Relaxed point defects in LuBiO4 (P2/c)

Each is one defect in a periodic cell, named by the atoms that it adds and removes. Nearby atoms may have rearranged, and its site needn't be the most stable one. Unless it was free, the lattice is the bulk crystal's, which may come from another functional.

One O vacancy (Bi16Lu16O63, charge +2), loosely relaxed in r2SCAN:
95
Lattice="0 10.8295 0 -10.3644 5.4148 -0.2305 -0.6888 5.4148 10.7856" pbc="T T T"
O -6.944 8.224 -0.094
O -6.444 13.772 0.018
O -1.1 2.889 0.109
O -9.033 5.287 0.069
O -1.345 8.324 0.118
O -9.229 10.454 0.059
O -3.982 10.575 0.217
O -3.931 5.134 0.26
Bi -2.599 3.901 1.234
Lu -5.222 12.174 1.236
Bi -7.866 14.771 1.172
Lu -5.278 6.705 1.259
Lu -0.117 6.692 1.328
Bi -2.726 9.362 1.283
Bi -7.887 9.526 1.282
Lu -0.173 1.192 1.43
O -9.265 8.266 2.174
O -6.455 10.572 2.248
O -6.663 5.198 2.286
O -9.254 13.732 2.341
O -1.39 5.123 2.363
O -1.419 10.496 2.381
O -4.08 8.344 2.453
O -4.026 13.788 2.45
O -6.643 7.948 2.721
O -9.159 11.004 2.732
O -6.628 13.314 2.716
O -1.45 2.437 2.829
O -1.455 7.832 2.837
O -9.343 16.443 2.825
O -4.168 5.696 2.931
O -4.094 11.096 2.909
Bi -8.001 6.808 3.798
Lu -10.605 9.488 3.787
Lu -5.402 9.524 3.949
Bi -8.015 12.316 3.901
Lu -5.425 14.95 3.928
Bi -2.851 6.832 3.999
Bi -2.856 12.293 4.012
Lu -0.279 9.479 4.068
O -9.349 7.892 4.975
O -6.784 11.066 4.971
O -6.767 16.501 4.97
O -1.561 5.635 5.062
O -1.576 11.077 5.055
O -9.421 13.291 5.075
O -4.202 7.913 5.153
O -4.227 13.345 5.168
O -6.739 8.37 5.441
O -6.826 13.775 5.406
O -1.618 8.331 5.534
O -9.491 10.573 5.494
O -1.609 13.759 5.507
O -9.499 15.947 5.531
O -4.258 5.189 5.608
O -4.273 10.615 5.599
Bi -8.184 9.36 6.502
Lu -10.782 17.571 6.488
Lu -5.601 6.738 6.627
Bi -3.021 9.376 6.642
Lu -5.585 12.16 6.61
Bi -8.195 14.795 6.605
Lu -0.449 6.722 6.732
Bi -2.997 14.789 6.661
O -1.783 10.622 7.712
O -7.064 10.653 7.706
O -6.97 16.038 7.683
O -9.576 19.229 7.712
O -1.808 5.206 7.799
O -4.394 8.373 7.826
O -9.52 13.76 7.903
O -4.387 13.809 7.859
O -6.954 7.922 8.118
O -6.886 13.332 8.076
O -1.791 7.93 8.2
O -1.793 13.325 8.22
O -9.67 16.565 8.189
O -4.494 11.118 8.312
O -9.782 11.166 8.257
O -4.523 16.534 8.339
Bi -8.197 12.13 9.11
Bi -8.357 17.731 9.249
Bi -3.137 6.831 9.331
Lu -5.719 9.507 9.336
Lu -0.69 9.634 9.337
Lu -5.82 14.979 9.331
Bi -3.245 12.356 9.375
Lu -0.616 14.929 9.448
O -6.99 11.058 10.348
O -1.997 11.095 10.433
O -7.192 16.481 10.414
O -9.755 18.747 10.447
O -4.688 13.33 10.549
O -1.958 16.447 10.496
O -4.454 7.906 10.552

One Lu vacancy (Bi16Lu15O64, charge -3), loosely relaxed in r2SCAN:
95
Lattice="0 10.8295 0 -10.3644 5.4148 -0.2305 -0.6888 5.4148 10.7856" pbc="T T T"
O -8.836 5.172 -0.187
O -6.613 13.802 0.017
O -6.341 8.365 0.113
O -9.165 10.576 0.15
O -3.785 5.187 0.162
O -1.248 8.35 0.227
O -4.175 10.546 0.308
Bi -7.874 9.313 1.108
Lu -5.143 6.758 1.24
Bi -2.643 9.525 1.167
Lu -5.395 12.17 1.23
Bi -2.664 3.886 1.345
Lu -0.088 6.733 1.345
Bi -7.898 14.938 1.29
O -6.358 5.12 2.155
O -9.311 13.785 2.222
O -1.363 5.143 2.302
O -6.741 10.59 2.302
O -3.922 8.391 2.446
O -4.205 13.791 2.353
O -9.065 8.427 2.561
O -1.704 10.581 2.649
O -6.483 7.824 2.743
O -9.417 11.146 2.842
O -6.722 13.353 2.757
O -9.007 16.259 2.801
O -1.624 2.642 2.909
O -4.026 5.656 2.927
O -1.315 7.854 2.897
O -4.36 11.199 2.96
Bi -8.008 6.914 3.821
Lu -10.59 14.965 3.789
Lu -5.431 9.499 3.901
Bi -2.829 12.142 3.916
Bi -8.026 12.194 3.873
Lu -5.41 14.932 3.945
Lu -0.279 4.09 4.045
Bi -2.795 6.934 3.954
O -6.755 16.507 4.913
O -6.745 11.05 4.99
O -9.376 13.314 4.991
O -1.613 5.661 5.054
O -9.388 7.846 5.086
O -1.523 11.132 5.123
O -4.133 13.288 5.13
O -4.217 7.874 5.159
O -6.789 8.351 5.404
O -6.772 13.75 5.439
O -1.62 8.383 5.495
O -9.428 10.58 5.459
O -9.484 15.983 5.509
O -4.31 5.125 5.646
O -4.249 10.56 5.579
O -1.514 13.799 5.627
Lu -10.782 17.551 6.549
Lu -5.616 6.678 6.627
Bi -8.204 9.343 6.552
Lu -5.614 12.142 6.629
Bi -8.22 14.751 6.561
Lu -0.445 6.721 6.696
Bi -3.02 9.34 6.691
Bi -3.007 14.745 6.677
O -9.724 13.815 7.601
O -6.911 15.944 7.603
O -1.738 5.142 7.731
O -6.975 10.554 7.675
O -9.613 19.221 7.742
O -4.439 8.36 7.847
O -1.792 10.571 7.781
O -4.464 13.766 7.806
O -7.008 7.868 8.1
O -9.71 11.143 8.126
O -7.095 13.28 8.127
O -1.837 7.835 8.158
O -9.613 16.499 8.192
O -4.487 11.066 8.269
O -1.852 13.306 8.254
O -4.487 16.523 8.347
Lu -10.943 14.923 9.193
Bi -8.399 12.141 9.344
Lu -5.818 14.931 9.307
Bi -8.433 17.763 9.305
Bi -3.218 6.915 9.434
Lu -5.792 9.503 9.353
Bi -3.201 12.201 9.391
Lu -0.635 14.964 9.453
O -6.872 11.192 10.3
O -9.601 13.487 10.331
O -7.207 16.478 10.33
O -1.803 11.143 10.399
O -2.22 16.251 10.445
O -9.907 18.697 10.356
O -4.73 7.835 10.525
O -4.513 13.362 10.495
O -2.154 8.425 10.679

One Bi vacancy (Bi15Lu16O64, charge -5), loosely relaxed in r2SCAN:
95
Lattice="0 10.8295 0 -10.3644 5.4148 -0.2305 -0.6888 5.4148 10.7856" pbc="T T T"
O -6.458 8.17 -0.142
O -9.067 10.846 -0.141
O -1.346 2.96 0.123
O -9.171 5.251 0.112
O -1.225 8.365 0.117
O -6.474 13.7 0.14
O -4.06 5.136 0.241
O -3.958 10.546 0.244
Lu -10.394 12.109 1.039
Lu -10.388 6.815 1.16
Lu -5.321 6.806 1.196
Bi -7.855 14.885 1.161
Bi -2.736 3.984 1.3
Bi -2.61 9.4 1.274
Lu -5.321 12.102 1.315
O -6.549 5.238 2.237
O -9.237 13.72 2.202
O -1.384 5.124 2.335
O -1.289 10.55 2.341
O -9.246 8.188 2.493
O -4.004 8.386 2.456
O -6.651 10.829 2.493
O -4.127 13.788 2.457
O -1.535 2.484 2.808
O -1.421 7.878 2.814
O -6.675 13.478 2.793
O -9.167 16.356 2.771
O -4.061 5.672 2.903
O -6.359 7.827 2.884
O -4.006 11.056 2.898
O -9.538 11.16 2.851
Bi -8.015 6.971 3.729
Bi -7.937 12.091 3.682
Lu -10.552 9.448 3.769
Lu -10.523 14.875 3.762
Lu -5.501 9.586 3.908
Lu -5.478 14.998 3.938
Bi -2.822 6.898 3.972
Bi -2.838 12.28 4.043
O -1.489 11.085 5.005
O -9.24 13.233 4.963
O -6.863 16.542 4.959
O -1.636 5.635 5.087
O -9.327 7.824 5.134
O -6.824 11.092 5.105
O -4.238 13.324 5.145
O -4.178 7.898 5.212
O -1.56 8.345 5.497
O -6.752 8.405 5.475
O -9.499 10.499 5.483
O -6.653 13.846 5.479
O -1.644 13.753 5.521
O -9.54 15.885 5.481
O -4.342 5.184 5.625
O -4.21 10.605 5.611
Lu -10.699 12.126 6.473
Bi -8.182 14.747 6.513
Lu -10.752 17.543 6.487
Bi -8.221 9.336 6.613
Lu -5.707 6.71 6.664
Bi -3.017 9.287 6.68
Lu -5.649 12.129 6.651
Bi -3.017 14.848 6.669
O -9.76 19.279 7.644
O -1.706 5.178 7.74
O -6.861 10.466 7.657
O -9.657 13.829 7.654
O -6.903 15.905 7.65
O -1.827 10.598 7.759
O -4.384 13.764 7.84
O -4.48 8.356 7.862
O -7.074 13.234 8.007
O -9.579 16.516 8.039
O -7.16 7.814 8.176
O -1.859 7.889 8.156
O -9.552 11.138 8.182
O -1.78 13.305 8.23
O -4.421 16.479 8.286
O -4.564 11.103 8.371
Lu -10.9 15.005 9.23
Lu -10.928 20.416 9.194
Bi -3.197 12.283 9.328
Bi -3.218 6.894 9.399
Lu -5.873 9.456 9.372
Bi -8.389 12.382 9.413
Lu -5.845 14.858 9.365
Bi -8.46 17.509 9.462
O -10.029 13.261 10.263
O -6.874 16.554 10.292
O -9.716 18.912 10.341
O -7.253 10.918 10.37
O -2.041 11.047 10.477
O -1.981 16.496 10.468
O -4.614 7.881 10.556
O -4.502 13.316 10.564

One Bi vacancy (Bi15Lu16O64, charge -4, atomic moments summing to 0.8 μB), loosely relaxed in r2SCAN:
95
Lattice="0 10.8295 0 -10.3644 5.4148 -0.2305 -0.6888 5.4148 10.7856" pbc="T T T"
O -9.063 10.735 -0.054
O -1.374 2.951 0.115
O -9.194 5.179 0.119
O -1.236 8.375 0.145
O -6.534 13.704 0.084
O -3.967 5.183 0.193
O -3.988 10.564 0.237
Lu -10.395 6.788 1.168
Lu -5.304 6.816 1.187
Bi -7.851 14.888 1.201
Bi -2.748 3.968 1.318
Lu -0.089 6.735 1.329
Bi -2.622 9.43 1.257
Lu -5.345 12.118 1.311
O -6.514 5.233 2.219
O -9.234 13.719 2.223
O -1.4 5.124 2.333
O -1.334 10.567 2.383
O -6.699 10.817 2.445
O -4.155 13.799 2.434
O -9.258 8.18 2.504
O -3.984 8.398 2.452
O -1.549 2.486 2.805
O -1.401 7.878 2.837
O -9.547 11.151 2.843
O -6.67 13.479 2.78
O -9.149 16.355 2.784
O -4.057 5.681 2.888
O -6.36 7.831 2.858
O -4.059 11.094 2.896
Bi -8.001 6.987 3.742
Bi -7.933 12.08 3.663
Lu -10.569 9.446 3.779
Lu -10.517 14.885 3.794
Lu -5.498 9.595 3.885
Lu -5.461 15.003 3.931
Bi -2.814 6.892 3.973
Bi -2.827 12.244 4.045
O -6.847 16.544 4.942
O -1.47 11.081 5.029
O -9.214 13.246 4.972
O -1.622 5.63 5.083
O -6.774 11.119 5.068
O -4.199 13.337 5.139
O -9.316 7.831 5.155
O -4.176 7.906 5.193
O -1.552 8.334 5.509
O -6.74 8.419 5.452
O -9.465 10.519 5.466
O -1.614 13.743 5.537
O -6.609 13.864 5.478
O -4.319 5.194 5.619
O -4.19 10.616 5.586
O -9.534 15.899 5.552
Lu -10.706 12.114 6.482
Bi -8.165 14.7 6.5
Lu -10.758 17.544 6.525
Lu -5.691 6.71 6.637
Bi -8.205 9.343 6.596
Lu -5.625 12.14 6.631
Bi -3.021 9.285 6.659
Bi -3.012 14.825 6.662
O -6.864 10.494 7.643
O -1.707 5.16 7.746
O -9.657 13.82 7.657
O -6.997 15.96 7.664
O -9.688 19.254 7.692
O -4.469 8.363 7.849
O -1.837 10.574 7.758
O -4.394 13.776 7.833
O -7.073 13.249 7.988
O -7.089 7.852 8.135
O -1.859 7.872 8.18
O -9.564 11.127 8.194
O -1.794 13.305 8.231
O -9.721 16.544 8.229
O -4.547 11.11 8.349
O -4.451 16.484 8.284
Lu -10.938 20.382 9.196
Bi -3.188 12.266 9.349
Lu -5.85 14.874 9.338
Bi -3.245 6.884 9.406
Lu -5.848 9.496 9.353
Lu -0.607 9.485 9.419
Bi -8.383 12.379 9.395
Bi -8.388 17.6 9.385
O -10.018 13.233 10.291
O -6.93 16.544 10.298
O -7.244 10.931 10.373
O -1.916 11.087 10.445
O -9.797 18.753 10.354
O -4.648 7.89 10.544
O -4.5 13.338 10.546
O -2.003 16.48 10.48
O -7.149 13.596 10.625

One interstitial O atom (Bi16Lu16O65, charge -2), loosely relaxed in r2SCAN:
97
Lattice="0 10.8295 0 -10.3644 5.4148 -0.2305 -0.6888 5.4148 10.7856" pbc="T T T"
O -6.478 8.373 -0.017
O -6.426 13.797 0.03
O -1.292 2.902 0.135
O -9.101 5.139 0.111
O -1.261 8.328 0.111
O -9.153 10.543 0.094
O -3.988 5.139 0.243
O -3.906 10.589 0.176
Lu -10.448 6.68 1.106
Lu -5.278 6.726 1.233
Bi -7.847 9.397 1.171
Lu -5.267 12.142 1.249
Bi -7.854 14.734 1.194
Bi -2.684 3.952 1.274
Lu -0.097 6.701 1.342
Bi -2.69 9.32 1.262
O -6.631 5.155 2.293
O -9.233 8.319 2.305
O -6.554 10.546 2.264
O -1.425 10.534 2.339
O -9.297 13.75 2.317
O -1.412 5.118 2.376
O -4.116 8.387 2.424
O -4.057 13.791 2.496
O -6.642 7.888 2.705
O -9.258 11.02 2.731
O -6.68 13.273 2.668
O -1.439 2.441 2.831
O -1.519 7.855 2.814
O -9.357 16.478 2.815
O -4.16 5.702 2.897
O -4.13 11.117 2.939
Bi -8.057 6.866 3.835
Lu -10.606 9.498 3.813
Lu -5.428 9.513 3.936
Bi -8.071 12.242 3.89
Bi -2.849 12.31 4.013
Lu -5.455 14.944 4.015
Bi -2.854 6.807 4.057
Lu -0.278 9.488 4.059
O -6.769 11.005 4.946
O -9.55 13.252 4.939
O -1.37 5.741 4.985
O -9.44 7.878 5.011
O -6.842 16.464 4.97
O -4.266 7.924 5.144
O -1.586 11.078 5.069
O -4.251 13.352 5.184
O -7.004 13.563 5.229
O -3.961 5.354 5.435
O -6.813 8.284 5.406
O -1.677 8.345 5.538
O -9.411 10.572 5.472
O -1.67 13.786 5.518
O -9.469 15.934 5.55
O -4.294 10.613 5.615
Lu -10.75 12.165 6.495
Lu -10.79 17.55 6.511
Lu -5.634 6.608 6.64
Bi -8.136 9.383 6.556
Lu -5.621 12.181 6.619
Bi -8.003 14.856 6.552
O -5.763 15.076 6.616
Bi -3.062 9.369 6.683
Bi -3.068 14.808 6.709
O -6.932 10.635 7.647
O -1.707 5.143 7.714
O -9.483 13.826 7.696
O -9.543 19.2 7.693
O -1.819 10.582 7.769
O -4.396 8.303 7.862
O -7.315 16.297 7.91
O -4.255 13.658 7.97
O -6.951 7.981 8.134
O -6.934 13.335 8.115
O -1.763 7.885 8.225
O -9.635 11.106 8.183
O -1.711 13.298 8.241
O -4.48 11.071 8.319
O -4.39 16.45 8.26
O -9.901 16.638 8.31
Bi -8.364 12.319 9.245
Lu -10.958 14.93 9.184
Bi -8.365 17.672 9.218
Lu -10.922 20.34 9.187
Lu -5.794 9.543 9.329
Lu -5.797 14.98 9.259
Bi -3.168 6.873 9.388
Bi -3.155 12.281 9.353
O -7.107 11.112 10.337
O -9.779 13.294 10.405
O -7.127 16.521 10.438
O -1.883 16.478 10.421
O -9.718 18.715 10.438
O -4.57 7.893 10.55
O -1.99 11.023 10.5
O -4.563 13.296 10.56

One interstitial O atom (Bi16Lu16O65, charge -1, atomic moments summing to 0.9 μB), loosely relaxed in r2SCAN:
97
Lattice="0 10.8295 0 -10.3644 5.4148 -0.2305 -0.6888 5.4148 10.7856" pbc="T T T"
O -6.486 8.358 -0.033
O -6.455 13.777 0
O -1.29 2.912 0.146
O -9.09 5.17 0.11
O -1.273 8.336 0.126
O -9.161 10.558 0.12
O -3.979 5.151 0.218
O -3.909 10.597 0.164
Lu -10.445 6.702 1.129
Lu -5.269 6.731 1.207
Bi -7.849 9.389 1.159
Lu -5.26 12.135 1.221
Bi -7.865 14.74 1.18
Bi -2.678 3.975 1.267
Bi -2.688 9.352 1.261
Lu -0.102 6.715 1.364
O -6.603 5.143 2.247
O -9.225 8.338 2.328
O -6.562 10.547 2.251
O -9.281 13.762 2.349
O -1.419 5.136 2.396
O -4.109 8.384 2.396
O -1.42 10.548 2.357
O -4.053 13.783 2.455
O -6.632 7.871 2.695
O -6.663 13.277 2.659
O -1.439 2.456 2.842
O -1.507 7.868 2.839
O -9.275 11.06 2.769
O -9.33 16.487 2.819
O -4.141 5.698 2.874
O -4.124 11.11 2.915
Lu -10.596 9.505 3.817
Bi -8.033 6.865 3.851
Lu -5.417 9.497 3.912
Bi -8.033 12.257 3.884
Lu -5.429 14.936 3.91
Bi -2.844 6.793 4.041
Bi -2.847 12.297 3.998
Lu -0.282 9.505 4.061
O -6.761 11.012 4.934
O -6.815 16.441 4.947
O -1.406 5.725 5.025
O -9.413 7.883 5.029
O -9.447 13.298 5.021
O -4.251 7.883 5.128
O -1.587 11.085 5.073
O -4.249 13.333 5.159
O -6.887 13.621 5.258
O -4.028 5.257 5.447
O -6.802 8.285 5.385
O -1.653 8.346 5.546
O -9.421 10.578 5.485
O -1.635 13.773 5.519
O -9.488 15.96 5.535
O -4.28 10.575 5.592
Bi -8.151 9.362 6.538
Lu -10.762 12.16 6.524
Bi -8.122 14.757 6.506
Lu -10.784 17.555 6.517
Lu -5.606 6.647 6.61
Lu -5.601 12.114 6.612
Bi -3.037 9.37 6.696
Bi -3.004 14.789 6.705
O -5.89 15.23 6.908
O -6.906 10.569 7.62
O -1.708 5.157 7.743
O -9.558 13.82 7.725
O -9.541 19.205 7.718
O -4.41 8.32 7.831
O -1.799 10.595 7.777
O -4.282 13.654 7.891
O -7.419 16.195 7.854
O -6.943 7.912 8.121
O -6.983 13.285 8.072
O -1.787 7.895 8.238
O -9.633 11.106 8.193
O -1.732 13.319 8.242
O -4.461 11.059 8.306
O -4.396 16.481 8.278
O -9.901 16.661 8.338
Lu -5.799 14.949 9.232
Bi -8.377 17.7 9.245
Lu -10.929 20.355 9.208
Lu -5.788 9.524 9.312
Bi -8.378 12.312 9.273
Bi -3.165 12.282 9.35
Bi -3.173 6.867 9.404
Lu -0.605 9.526 9.439
O -7.094 11.101 10.313
O -9.782 13.311 10.427
O -7.13 16.508 10.399
O -1.885 16.487 10.45
O -4.574 7.906 10.539
O -1.993 11.042 10.51
O -4.576 13.313 10.511
O -9.74 18.735 10.463

One interstitial Lu atom (Bi16Lu17O64, charge +3), loosely relaxed in r2SCAN:
97
Lattice="0 10.8295 0 -10.3644 5.4148 -0.2305 -0.6888 5.4148 10.7856" pbc="T T T"
O -6.496 8.36 -0.014
O -6.48 13.781 -0.02
O -1.298 2.903 0.129
O -9.103 5.185 0.094
O -9.075 10.627 0.088
O -3.876 10.671 0.091
O -3.861 5.274 0.154
O -1.343 8.325 0.201
Lu -10.399 6.752 1.106
Lu -5.315 6.749 1.242
Bi -7.856 9.39 1.164
Lu -5.308 12.146 1.163
Lu -10.407 12.152 1.184
Bi -7.855 14.797 1.168
Bi -2.615 4.035 1.262
Bi -2.73 9.45 1.3
O -6.601 5.17 2.246
O -6.629 10.61 2.249
O -4.048 8.331 2.444
O -9.217 8.376 2.355
O -1.492 10.685 2.422
O -4.005 13.75 2.37
O -9.237 13.798 2.362
O -1.473 5.25 2.481
O -6.608 7.918 2.715
O -6.631 13.302 2.659
O -1.372 2.58 2.823
O -1.43 7.951 2.847
O -4.161 10.988 2.781
O -9.329 16.527 2.792
O -4.143 5.65 2.856
O -9.364 11.094 2.855
Bi -2.823 12.241 3.651
Bi -8.022 6.886 3.824
Bi -8.03 12.304 3.823
Lu -10.619 14.972 3.838
Bi -2.824 6.836 3.882
Lu -5.448 14.896 3.879
Lu -5.453 9.519 3.95
Lu -0.265 4.111 4.13
O -6.837 11.042 4.934
O -6.815 16.484 4.913
O -9.392 7.907 5.04
O -4.222 13.071 4.991
O -9.387 13.304 5.041
O -4.183 7.851 5.137
O -1.641 11.249 5.073
O -1.722 5.626 5.185
O -6.807 8.349 5.407
O -6.821 13.755 5.355
O -4.429 5.164 5.502
O -1.554 8.306 5.489
O -9.501 10.553 5.545
O -9.464 15.982 5.479
O -4.262 10.499 5.745
O -1.716 13.779 5.775
Lu -10.722 12.137 6.547
Bi -8.207 14.768 6.543
Lu -10.531 17.558 6.542
Lu -5.69 6.719 6.586
Bi -8.204 9.352 6.576
Lu -5.882 12.135 6.59
Bi -3.025 9.06 6.681
Lu -3.023 12.131 6.68
Bi -3.022 15.186 6.676
O -1.788 10.495 7.622
O -4.33 13.784 7.585
O -6.903 15.954 7.582
O -6.948 10.556 7.652
O -9.607 13.776 7.717
O -9.593 19.181 7.768
O -1.62 5.16 7.86
O -4.501 8.308 7.865
O -7.023 7.873 8.096
O -7.017 13.31 8.093
O -1.864 7.846 8.226
O -9.607 11.084 8.223
O -9.577 16.466 8.196
O -4.327 16.459 8.178
O -4.413 11.253 8.291
O -1.815 13.057 8.378
Lu -10.951 14.936 9.176
Lu -5.774 14.933 9.225
Lu -10.955 20.313 9.25
Lu -5.79 9.547 9.292
Bi -8.384 12.295 9.316
Bi -8.38 17.71 9.32
Bi -3.218 6.826 9.486
Bi -3.222 12.233 9.713
O -7.081 11.098 10.344
O -7.045 16.493 10.279
O -9.791 13.347 10.42
O -4.6 7.959 10.519
O -4.66 13.416 10.544
O -1.903 16.466 10.515
O -9.772 18.73 10.475
O -1.888 10.974 10.587

One interstitial Bi atom (Bi17Lu16O64, charge +5), loosely relaxed in r2SCAN:
97
Lattice="0 10.8295 0 -10.3644 5.4148 -0.2305 -0.6888 5.4148 10.7856" pbc="T T T"
O -6.501 8.366 -0.015
O -6.487 13.783 -0.024
O -1.304 2.897 0.133
O -9.084 5.204 0.096
O -3.854 5.282 0.139
O -9.071 10.635 0.082
O -3.874 10.687 0.089
O -1.349 8.322 0.178
Lu -10.382 6.762 1.105
Lu -5.333 6.757 1.243
Bi -7.857 9.398 1.163
Lu -10.389 12.157 1.186
Lu -5.328 12.151 1.16
Bi -7.855 14.799 1.168
Bi -2.613 4.037 1.269
Bi -2.734 9.453 1.296
O -6.618 5.189 2.246
O -6.636 10.617 2.254
O -4.045 8.322 2.44
O -9.213 8.382 2.356
O -1.5 10.693 2.439
O -4.002 13.745 2.393
O -9.231 13.8 2.366
O -1.475 5.267 2.483
O -6.611 7.928 2.714
O -6.624 13.317 2.657
O -1.356 2.601 2.83
O -4.142 5.645 2.837
O -1.429 7.96 2.826
O -4.177 10.969 2.772
O -9.353 11.099 2.85
O -9.346 16.532 2.8
Bi -2.81 12.223 3.559
Bi -8.031 6.895 3.814
Bi -8.01 12.3 3.818
Lu -10.59 14.943 3.828
Bi -2.818 6.831 3.855
Lu -5.474 9.505 3.93
Lu -10.591 9.55 3.878
Lu -5.479 14.933 3.862
O -6.823 11.038 4.931
O -6.834 16.489 4.909
O -9.395 7.916 5.039
O -4.174 12.973 5.004
O -9.37 13.295 5.037
O -4.182 7.848 5.134
O -1.676 11.311 5.084
O -1.729 5.612 5.186
O -6.807 13.759 5.348
O -6.807 8.354 5.408
O -4.45 5.167 5.49
O -1.54 8.289 5.472
O -9.492 10.549 5.546
O -9.474 15.969 5.476
O -4.218 10.493 5.81
O -1.758 13.766 5.864
Lu -10.689 12.132 6.547
Bi -8.206 14.762 6.535
Lu -10.486 17.559 6.537
Lu -5.725 6.715 6.586
Bi -8.205 9.347 6.585
Lu -5.925 12.135 6.593
Bi -3.025 8.958 6.68
Bi -3.022 12.125 6.68
Bi -3.021 15.281 6.679
O -4.284 13.769 7.503
O -1.83 10.486 7.553
O -6.912 15.951 7.581
O -6.938 10.546 7.656
O -9.605 13.777 7.715
O -9.605 19.183 7.778
O -1.598 5.164 7.876
O -4.516 8.291 7.88
O -7.041 7.867 8.1
O -7.013 13.319 8.093
O -1.867 7.843 8.228
O -9.587 11.087 8.226
O -4.32 16.443 8.177
O -9.59 16.46 8.199
O -4.372 11.311 8.277
O -1.864 12.958 8.362
Lu -10.931 14.92 9.193
Lu -5.812 14.954 9.247
Lu -5.819 9.519 9.302
Bi -8.374 12.303 9.325
Bi -8.401 17.706 9.325
Lu -10.921 20.351 9.27
Bi -3.224 6.822 9.512
Bi -3.234 12.216 9.805
O -7.064 11.102 10.336
O -7.057 16.496 10.283
O -9.788 13.357 10.42
O -4.602 7.967 10.54
O -4.678 13.435 10.538
O -1.901 16.463 10.532
O -9.779 18.743 10.479
O -1.871 10.957 10.594

One interstitial Bi atom (Bi17Lu16O64, charge +3), loosely relaxed in r2SCAN:
97
Lattice="0 10.8295 0 -10.3644 5.4148 -0.2305 -0.6888 5.4148 10.7856" pbc="T T T"
O -6.496 8.364 -0.015
O -6.48 13.784 -0.02
O -1.301 2.894 0.119
O -9.097 5.19 0.093
O -9.073 10.629 0.087
O -3.869 10.688 0.08
O -3.863 5.285 0.162
O -1.351 8.325 0.222
Lu -10.387 6.755 1.1
Lu -5.326 6.748 1.247
Bi -7.854 9.391 1.165
Lu -10.395 12.161 1.19
Lu -5.318 12.153 1.158
Bi -7.854 14.801 1.166
Bi -2.603 4.047 1.257
Bi -2.743 9.46 1.311
O -6.603 5.171 2.247
O -6.627 10.608 2.252
O -9.215 8.383 2.357
O -1.486 10.698 2.407
O -3.996 13.746 2.355
O -9.233 13.803 2.363
O -1.477 5.272 2.494
O -4.047 8.318 2.455
O -6.611 7.915 2.715
O -6.632 13.303 2.653
O -1.362 2.599 2.803
O -4.146 5.642 2.85
O -1.427 7.965 2.844
O -4.15 10.967 2.758
O -9.322 16.528 2.785
O -9.359 11.103 2.857
Bi -2.815 12.244 3.6
Bi -8.027 6.888 3.828
Bi -8.017 12.301 3.83
Lu -10.608 14.97 3.829
Bi -2.816 6.827 3.863
Lu -10.624 9.537 3.901
Lu -5.456 9.506 3.946
Lu -5.451 14.898 3.868
O -6.82 11.044 4.936
O -4.261 13.068 4.897
O -6.828 16.475 4.914
O -9.397 7.909 5.042
O -1.586 11.261 4.996
O -9.378 13.309 5.041
O -4.177 7.815 5.143
O -1.726 5.636 5.192
O -6.815 8.342 5.401
O -6.814 13.753 5.36
O -4.447 5.154 5.501
O -1.537 8.301 5.482
O -9.48 10.564 5.537
O -9.467 15.986 5.481
O -4.294 10.406 5.738
O -1.684 13.857 5.748
Lu -10.71 12.132 6.545
Bi -8.209 14.767 6.537
Lu -10.535 17.564 6.535
Lu -5.706 6.71 6.586
Bi -8.204 9.35 6.583
Lu -5.881 12.139 6.598
Bi -3.026 8.993 6.678
Bi -3.025 12.108 6.677
Bi -3.025 15.222 6.678
O -1.758 10.405 7.623
O -4.369 13.857 7.61
O -6.928 15.965 7.593
O -6.947 10.561 7.653
O -9.6 13.766 7.722
O -9.601 19.179 7.764
O -1.606 5.156 7.863
O -4.52 8.304 7.867
O -7.036 7.878 8.094
O -7.014 13.312 8.092
O -1.872 7.818 8.222
O -9.598 11.073 8.219
O -9.597 16.465 8.195
O -4.326 16.47 8.172
O -4.466 11.264 8.37
O -1.772 13.063 8.467
Lu -10.949 14.92 9.181
Lu -5.782 14.941 9.228
Lu -5.798 9.544 9.302
Bi -8.381 12.293 9.312
Bi -8.393 17.703 9.314
Lu -10.953 20.318 9.26
Bi -3.224 6.818 9.503
Bi -3.222 12.241 9.76
O -7.051 16.498 10.281
O -7.088 11.095 10.352
O -9.787 13.346 10.418
O -4.605 7.967 10.521
O -1.896 16.462 10.517
O -9.769 18.735 10.48
O -1.889 10.961 10.606
O -4.667 13.433 10.565
